Relaxed structures: Al0.625Ga0.375P/GaP on GaAs0.5P0.5(001)

Each layer is strained to the substrate's lattice, and an alloy is one quasirandom cell.

Bulk Al0.625Ga0.375P, strained in its (001) plane (Al0.625Ga0.375P), relaxed in r2SCAN+rVV10:
{"group": "Pm", "cell": {"a": 7.839, "b": 7.839, "c": 10.735, "beta": 90.0}, "sites": [["Al", "1a", 0.9996, 0, 0.0623], ["Al", "1b", 0.0002, 0.5, 0.5626], ["Al", "1b", 0.5004, 0.5, 0.0625], ["Al", "1b", 0.9997, 0.5, 0.0623], ["Al", "2c", 0.2501, 0.2499, 0.8122], ["Al", "2c", 0.2501, 0.2498, 0.3127], ["Al", "2c", 0.7499, 0.2498, 0.3127], ["Ga", "1a", 0.5, 0, 0.5627], ["Ga", "1a", 0.5003, 0, 0.0622], ["Ga", "1a", 0.9999, 0, 0.5628], ["Ga", "1b", 0.5002, 0.5, 0.5626], ["Ga", "2c", 0.7497, 0.2499, 0.8123], ["P", "1a", 0.25, 0, 0.6877], ["P", "1a", 0.2501, 0, 0.1875], ["P", "1a", 0.7498, 0, 0.6875], ["P", "1a", 0.7499, 0, 0.1877], ["P", "1b", 0.25, 0.5, 0.1875], ["P", "1b", 0.2503, 0.5, 0.6877], ["P", "1b", 0.7499, 0.5, 0.6875], ["P", "1b", 0.7501, 0.5, 0.1878], ["P", "2c", 0.5, 0.2499, 0.9373], ["P", "2c", 0.5002, 0.2499, 0.4375], ["P", "2c", 0.9998, 0.2498, 0.4375], ["P", "2c", 0, 0.25, 0.9373]]}

A superlattice of the two layers (17 Al, 31 Ga and 48 P atoms), relaxed in r2SCAN:
96
Lattice="7.839 0 0 0 7.839 0 0 0 32.1084" pbc="T T T"
Al 0 0 0.68
Al 3.92 0 0.682
Al 0 3.919 0.679
Ga 3.92 3.92 0.676
P 1.96 0 2.023
P 5.88 0 2.022
P 1.961 3.92 2.022
P 5.879 3.919 2.021
Al 1.961 1.962 3.363
Al 5.879 1.962 3.361
Al 1.961 5.877 3.362
Al 5.879 5.877 3.361
P -0.001 1.961 4.7
P 3.922 1.96 4.699
P -0.001 5.878 4.7
P 3.922 5.879 4.699
Al 0.003 0 6.041
Ga 3.924 0 6.043
Ga 0.001 3.919 6.044
Ga 3.922 3.92 6.042
P 1.963 0 7.384
P 5.881 0 7.38
P 1.962 3.919 7.384
P 5.88 3.919 7.381
Al 1.961 1.961 8.719
Ga 5.877 1.961 8.719
Al 1.961 5.878 8.719
Ga 5.878 5.878 8.719
P 0 1.96 10.06
P 3.92 1.96 10.061
P 0.001 5.879 10.06
P 3.92 5.879 10.061
Al 3.923 0 11.403
Al 7.836 0 11.4
Ga 3.923 3.919 11.401
Al 7.836 3.919 11.399
P 1.96 0 12.741
P 5.88 0 12.746
P 1.959 3.919 12.743
P 5.88 3.919 12.747
Al 1.961 1.96 14.083
Al 5.877 1.96 14.085
Al 1.961 5.879 14.083
Al 5.877 5.879 14.085
P 0 1.962 15.418
P 3.918 1.96 15.42
P 0 5.877 15.418
P 3.918 5.879 15.42
Ga -0.001 0 16.759
Ga 3.918 0 16.761
Ga 0 3.92 16.762
Ga 3.918 3.92 16.762
P 1.958 0 18.097
P 5.879 0 18.097
P 1.959 3.92 18.098
P 5.879 3.92 18.098
Ga 1.959 1.959 19.432
Ga 5.879 1.96 19.432
Ga 1.959 5.88 19.432
Ga 5.879 5.88 19.432
P 3.919 1.96 20.767
P 7.838 1.96 20.768
P -0.001 5.879 20.768
P 3.919 5.88 20.767
Ga 0 0 22.103
Ga 3.919 0 22.103
Ga -0.001 3.919 22.103
Ga 3.919 3.919 22.103
P 1.959 0 23.438
P 5.879 0 23.438
P 1.959 3.919 23.438
P 5.879 3.92 23.438
Ga 1.959 1.96 24.774
Ga 5.879 1.96 24.773
Ga 1.959 5.879 24.773
Ga 5.879 5.879 24.773
P 0 1.959 26.109
P 3.919 1.96 26.108
P 0 5.879 26.109
P 3.919 5.879 26.108
Ga 0 0 27.444
Ga 3.919 0 27.442
Ga 0 3.919 27.442
Ga 3.919 3.919 27.442
P 1.96 0 28.778
P 5.878 0 28.778
P 1.96 3.919 28.776
P 5.879 3.92 28.776
Ga 1.96 1.961 30.112
Ga 5.879 1.961 30.112
Ga 1.959 5.878 30.112
Ga 5.879 5.878 30.112
P 0 1.96 31.453
P 3.919 1.959 31.451
P 0 5.879 31.454
P 3.92 5.88 31.451
